Relaxed crystal structures

Zn4SeS3 (P-43m), relaxed in r2SCAN+rVV10:
{"group": "P-43m", "cell": {"a": 5.437}, "sites": [["Zn", "4e", 0.2564, 0.2564, 0.2564], ["Se", "1a", 0, 0, 0], ["S", "3c", 0, 0.5, 0.5]]}

Mg4ZnSe5 (Cmc21), relaxed in r2SCAN+rVV10:
{"group": "Cmc2_1", "cell": {"a": 20.851, "b": 7.206, "c": 6.737}, "sites": [["Zn", "4a", 0, 0.3367, 0], ["Mg", "8b", 0.198, 0.3342, 0.0006], ["Mg", "8b", 0.4026, 0.3313, -0.0005], ["Se", "4a", 0, 0.3466, 0.3655], ["Se", "8b", 0.2, 0.329, 0.3811], ["Se", "8b", 0.4044, 0.3297, 0.3814]]}

Hg3ZnS4 (P-43m), relaxed in r2SCAN:
{"group": "P-43m", "cell": {"a": 5.788}, "sites": [["Hg", "3c", 0, 0.5, 0.5], ["Zn", "1a", 0, 0, 0], ["S", "4e", 0.2344, 0.2344, 0.2344]]}

Cd2ZnSe2S (Cmc21), relaxed in r2SCAN+rVV10:
{"group": "Cmc2_1", "cell": {"a": 12.505, "b": 7.166, "c": 6.708}, "sites": [["Cd", "8b", 0.1588, 0.1754, 0], ["Zn", "4a", 0, 0.3515, 0.4833], ["Se", "8b", 0.1557, 0.1793, 0.6059], ["S", "4a", 0, 0.3563, 0.1348]]}

Hg3ZnS4 (I-42m), relaxed in r2SCAN+rVV10:
{"group": "I-42m", "cell": {"a": 5.763, "c": 11.479}, "sites": [["Zn", "2a", 0, 0, 0], ["Hg", "2b", 0, 0, 0.5], ["Hg", "4d", 0, 0.5, 0.25], ["S", "8i", 0.233, 0.233, 0.1173]]}
